Relaxed structures: Fm-3m Fe3Al(111) on R-3m NiBr2(0001)

3 cells of Fe3Al(111) on 4 of NiBr2(0001), with [11-2] along [11-20]; the film is strained by +3.4% and +3.4% in the plane and −3.7% along its normal. The learned potential PET-MAD placed the film on the substrate, for up to three pairs of terminations. DFT then relaxed up to 6 Å on each side of the interface, with the rest of the substrate held and the rest of the film rigid, and the same atoms of each slab alone.

The interface (12 Al, 24 Br, 36 Fe and 12 Ni atoms), relaxed in r2SCAN+rVV10:
84
Lattice="7.2858 0 0 -3.6429 6.3097 0 0 0 43.2" pbc="T T F"
Br 0 0 6.78
Br 3.643 0 6.78
Br -1.821 3.155 6.78
Br 1.821 3.155 6.78
Ni 1.821 1.052 8.199
Ni 5.464 1.052 8.199
Ni 0 4.206 8.199
Ni 3.643 4.206 8.199
Br 0 2.103 9.618
Br 3.643 2.103 9.618
Br -1.821 5.258 9.618
Br 1.821 5.258 9.618
Br 1.821 1.052 12.851
Br 5.464 1.052 12.851
Br 0 4.206 12.851
Br 3.643 4.206 12.851
Ni 0 2.103 14.27
Ni 3.643 2.103 14.27
Ni -1.821 5.258 14.27
Ni 1.821 5.258 14.27
Br 0 0 15.689
Br 3.643 0 15.689
Br -1.821 3.155 15.689
Br 1.821 3.155 15.689
Br -0.029 2.104 18.967
Br 3.685 2.1 18.962
Br 1.88 5.191 18.961
Br -1.731 5.311 18.961
Ni 1.819 3.116 20.309
Ni -1.79 3.212 20.31
Ni -3.605 6.305 20.302
Ni 0.097 6.29 20.317
Br 5.478 0.988 21.816
Br 1.82 1.113 21.814
Br 3.759 4.222 21.812
Br 0.043 4.206 21.967
Fe 5.007 0.119 24.129
Fe 1.35 1.993 24.129
Fe 4.788 4.237 24.123
Fe 0.073 4.212 24.936
Fe 0.078 0.002 25.093
Fe 3.712 2.11 25.082
Fe -1.127 2.125 25.531
Fe 2.487 4.212 25.531
Fe -1.13 6.301 25.534
Al 4.94 0.014 26.56
Al 1.293 2.106 26.562
Al -2.355 4.213 26.558
Fe 0.079 0.004 27.435
Fe 3.719 2.11 27.431
Fe 0.078 4.214 27.368
Fe 2.51 0 28.186
Fe -1.132 2.115 28.185
Fe 2.499 4.211 28.186
Fe 4.935 0.005 29.008
Fe 1.293 2.106 29.009
Fe -2.352 4.21 29.007
Al 0.077 0.001 29.853
Al 3.72 2.105 29.853
Al 0.077 4.208 29.853
Fe 2.505 0.001 30.653
Fe -1.137 2.105 30.653
Fe 2.505 4.208 30.653
Fe 4.934 0.001 31.452
Fe 1.291 2.105 31.452
Fe -2.352 4.208 31.452
Fe 0.077 0.001 32.252
Fe 3.72 2.105 32.252
Fe 0.077 4.208 32.252
Al 2.505 0.001 33.052
Al -1.137 2.105 33.052
Al 2.505 4.208 33.052
Fe 4.934 0.001 33.852
Fe 1.291 2.105 33.852
Fe -2.352 4.208 33.852
Fe 0.077 0.001 34.651
Fe 3.72 2.105 34.651
Fe 0.077 4.208 34.651
Fe 2.505 0.001 35.451
Fe -1.137 2.105 35.451
Fe 2.505 4.208 35.451
Al 4.934 0.001 36.251
Al 1.291 2.105 36.251
Al -2.352 4.208 36.251

The strained slab of Fm-3m Fe3Al(111) alone (12 Al and 36 Fe atoms), relaxed in r2SCAN+rVV10:
48
Lattice="7.2858 0 0 -3.6429 6.3097 0 0 0 25.6" pbc="T T F"
Fe 1.308 2.099 6.714
Fe -2.335 4.203 6.714
Fe 1.308 6.306 6.714
Fe 0.097 0 7.598
Fe 3.74 2.103 7.598
Fe 0.097 4.206 7.598
Fe 2.526 0 8.059
Fe -1.117 2.104 8.059
Fe 2.526 4.207 8.059
Al 4.956 0.001 9.15
Al 1.313 2.104 9.15
Al -2.33 4.208 9.15
Fe 0.099 0 9.959
Fe 3.742 2.103 9.959
Fe 0.099 4.206 9.959
Fe 2.528 0 10.738
Fe -1.115 2.103 10.738
Fe 2.528 4.206 10.738
Fe 1.314 2.102 11.573
Fe -2.329 4.205 11.573
Fe 1.314 6.308 11.573
Al 3.742 2.1 12.4
Al 0.099 4.204 12.4
Al -3.543 6.307 12.4
Fe -1.115 2.1 13.2
Fe 2.528 4.204 13.2
Fe -1.115 6.307 13.2
Fe 1.314 2.1 14
Fe -2.329 4.204 14
Fe 1.314 6.307 14
Fe 3.742 2.1 14.799
Fe 0.099 4.204 14.799
Fe -3.543 6.307 14.799
Al -1.115 2.1 15.599
Al 2.528 4.204 15.599
Al -1.115 6.307 15.599
Fe 1.314 2.1 16.399
Fe -2.329 4.204 16.399
Fe 1.314 6.307 16.399
Fe 3.742 2.1 17.199
Fe 0.099 4.204 17.199
Fe -3.543 6.307 17.199
Fe -1.115 2.1 17.999
Fe 2.528 4.204 17.999
Fe -1.115 6.307 17.999
Al 1.314 2.1 18.798
Al -2.329 4.204 18.798
Al 1.314 6.307 18.798

The interface (12 Al, 24 Br, 36 Fe and 12 Ni atoms), relaxed in r2SCAN+rVV10:
84
Lattice="7.2858 0 0 -3.6429 6.3097 0 0 0 43.2" pbc="T T F"
Br 0 0 6.712
Br 3.643 0 6.712
Br -1.821 3.155 6.712
Br 1.821 3.155 6.712
Ni 1.821 1.052 8.131
Ni 5.464 1.052 8.131
Ni 0 4.206 8.131
Ni 3.643 4.206 8.131
Br 0 2.103 9.55
Br 3.643 2.103 9.55
Br -1.821 5.258 9.55
Br 1.821 5.258 9.55
Br 1.821 1.052 12.783
Br 5.464 1.052 12.783
Br 0 4.206 12.783
Br 3.643 4.206 12.783
Ni 0 2.103 14.202
Ni 3.643 2.103 14.202
Ni -1.821 5.258 14.202
Ni 1.821 5.258 14.202
Br 0 0 15.621
Br 3.643 0 15.621
Br -1.821 3.155 15.621
Br 1.821 3.155 15.621
Br 0.042 2.093 19.046
Br 3.664 2.145 19.187
Br -1.764 5.21 19.203
Br 1.931 5.271 19.189
Ni 0.094 0.038 20.503
Ni 3.71 0 20.495
Ni -1.733 3.108 20.491
Ni 1.804 3.153 20.456
Br 1.884 1.049 21.983
Br 5.525 1.081 21.988
Br 0.143 4.213 22.023
Br 3.763 4.241 22.415
Fe 1.512 4.229 24.241
Fe 1.557 0.073 24.288
Fe 5.219 2.095 24.284
Fe 3.974 4.236 24.93
Fe 3.989 0.023 25.081
Fe 0.343 2.146 25.118
Al 6.439 0.001 25.72
Al 2.807 2.157 25.719
Al -0.923 4.248 25.694
Fe 1.582 0.05 26.588
Fe 5.234 2.119 26.583
Fe 1.537 4.233 26.553
Fe 4.006 4.235 27.405
Fe 4.02 0.034 27.475
Fe 0.379 2.127 27.489
Fe 6.458 0.027 28.239
Fe 2.815 2.133 28.239
Fe -0.836 4.235 28.221
Al 1.605 4.234 29.041
Al 1.602 0.022 29.057
Al 5.244 2.135 29.054
Fe 4.034 0.026 29.901
Fe 0.391 2.13 29.901
Fe 4.034 4.233 29.901
Fe 6.463 0.026 30.7
Fe 2.82 2.13 30.7
Fe -0.823 4.233 30.7
Fe 1.605 0.026 31.5
Fe 5.248 2.13 31.5
Fe 1.606 4.233 31.5
Al 4.034 0.026 32.3
Al 0.391 2.13 32.3
Al 4.034 4.233 32.3
Fe 6.463 0.026 33.1
Fe 2.82 2.13 33.1
Fe -0.823 4.233 33.1
Fe 1.605 0.026 33.9
Fe 5.248 2.13 33.9
Fe 1.606 4.233 33.9
Fe 4.034 0.026 34.699
Fe 0.391 2.13 34.699
Fe 4.034 4.233 34.699
Al 6.463 0.026 35.499
Al 2.82 2.13 35.499
Al -0.823 4.233 35.499
Fe 1.605 0.026 36.299
Fe 5.248 2.13 36.299
Fe 1.606 4.233 36.299

The strained slab of Fm-3m Fe3Al(111) alone (12 Al and 36 Fe atoms), relaxed in r2SCAN+rVV10:
48
Lattice="7.2858 0 0 -3.6429 6.3097 0 0 0 25.6" pbc="T T F"
Fe 1.613 0.026 6.817
Fe 5.256 2.13 6.817
Fe 1.613 4.233 6.817
Fe 4.043 0.028 7.619
Fe 0.4 2.131 7.619
Fe 4.043 4.234 7.619
Al 6.471 0.028 8.097
Al 2.829 2.131 8.097
Al -0.815 4.234 8.097
Fe 1.614 0.029 9.105
Fe 5.257 2.132 9.105
Fe 1.614 4.235 9.105
Fe 4.044 0.032 9.98
Fe 0.401 2.135 9.98
Fe 4.044 4.238 9.98
Fe 6.473 0.032 10.677
Fe 2.83 2.135 10.677
Fe -0.812 4.239 10.677
Al 1.616 0.033 11.568
Al 5.259 2.136 11.568
Al 1.616 4.239 11.568
Fe 4.045 0.033 12.4
Fe 0.402 2.136 12.4
Fe 4.045 4.239 12.4
Fe 6.473 0.033 13.2
Fe 2.83 2.136 13.2
Fe -0.812 4.239 13.2
Fe 1.616 0.033 14
Fe 5.259 2.136 14
Fe 1.616 4.239 14
Al 4.045 0.033 14.799
Al 0.402 2.136 14.799
Al 4.045 4.239 14.799
Fe 6.473 0.033 15.599
Fe 2.83 2.136 15.599
Fe -0.812 4.239 15.599
Fe 1.616 0.033 16.399
Fe 5.259 2.136 16.399
Fe 1.616 4.239 16.399
Fe 4.045 0.033 17.199
Fe 0.402 2.136 17.199
Fe 4.045 4.239 17.199
Al 6.473 0.033 17.999
Al 2.83 2.136 17.999
Al -0.812 4.239 17.999
Fe 1.616 0.033 18.798
Fe 5.259 2.136 18.798
Fe 1.616 4.239 18.798

The strained slab of Fm-3m Fe3Al(111) alone (12 Al and 36 Fe atoms), relaxed in r2SCAN+rVV10:
48
Lattice="7.2858 0 0 -3.6429 6.3097 0 0 0 25.6" pbc="T T F"
Al 1.514 0.307 6.751
Al 5.157 2.41 6.751
Al 1.514 4.513 6.751
Fe 3.943 0.308 7.45
Fe 0.3 2.411 7.45
Fe 3.943 4.514 7.45
Fe 6.373 0.31 8.24
Fe 2.73 2.413 8.24
Fe -0.913 4.516 8.24
Fe 1.518 0.313 9.156
Fe 5.161 2.416 9.156
Fe 1.518 4.52 9.156
Al 3.948 0.316 9.947
Al 0.305 2.419 9.947
Al 3.948 4.522 9.947
Fe 6.378 0.318 10.698
Fe 2.735 2.421 10.698
Fe -0.908 4.524 10.698
Fe 1.52 0.316 11.572
Fe 5.162 2.419 11.572
Fe 1.52 4.522 11.572
Fe 3.946 0.312 12.4
Fe 0.303 2.416 12.4
Fe 3.946 4.519 12.4
Al 6.375 0.312 13.2
Al 2.732 2.416 13.2
Al -0.911 4.519 13.2
Fe 1.517 0.312 14
Fe 5.16 2.416 14
Fe 1.518 4.519 14
Fe 3.946 0.312 14.799
Fe 0.303 2.416 14.799
Fe 3.946 4.519 14.799
Fe 6.375 0.312 15.599
Fe 2.732 2.416 15.599
Fe -0.911 4.519 15.599
Al 1.517 0.312 16.399
Al 5.16 2.416 16.399
Al 1.518 4.519 16.399
Fe 3.946 0.312 17.199
Fe 0.303 2.416 17.199
Fe 3.946 4.519 17.199
Fe 6.375 0.312 17.999
Fe 2.732 2.416 17.999
Fe -0.911 4.519 17.999
Fe 1.517 0.312 18.798
Fe 5.16 2.416 18.798
Fe 1.518 4.519 18.798
